Relaxed structures from a DFT study of the gas-phase ligand exchange Si(CH3)3(N(CH3)2) + BH3 → SiH(CH3)3 + BH2N(CH3)2

They can include metastable forms and fragments. Learned potentials proposed many of the starting structures.

The reactants' complex (1 B, 5 C, 18 H, 1 N and 1 Si atoms, singlet), relaxed in ωB97X-D3(BJ):
26
pbc="F F F"
C -0.806 0.621 1.751
H -1.173 -0.371 2.063
H -1.628 1.204 1.319
H -0.425 1.162 2.629
N 0.283 0.503 0.757
C 1.468 -0.102 1.402
H 1.866 0.609 2.141
H 1.209 -1.048 1.901
H 2.245 -0.283 0.648
Si -0.262 -0.481 -0.683
C 0.928 -0.256 -2.09
H 1.971 -0.43 -1.785
H 0.68 -0.983 -2.881
H 0.863 0.758 -2.506
C -1.991 0.026 -1.149
H -2.26 -0.49 -2.086
H -2.732 -0.263 -0.389
H -2.063 1.109 -1.324
C -0.274 -2.275 -0.148
H -0.731 -2.878 -0.949
H -0.867 -2.441 0.765
H 0.74 -2.668 0.022
B 0.679 2.008 0.226
H 1.723 1.902 -0.386
H 0.797 2.686 1.232
H -0.243 2.38 -0.481
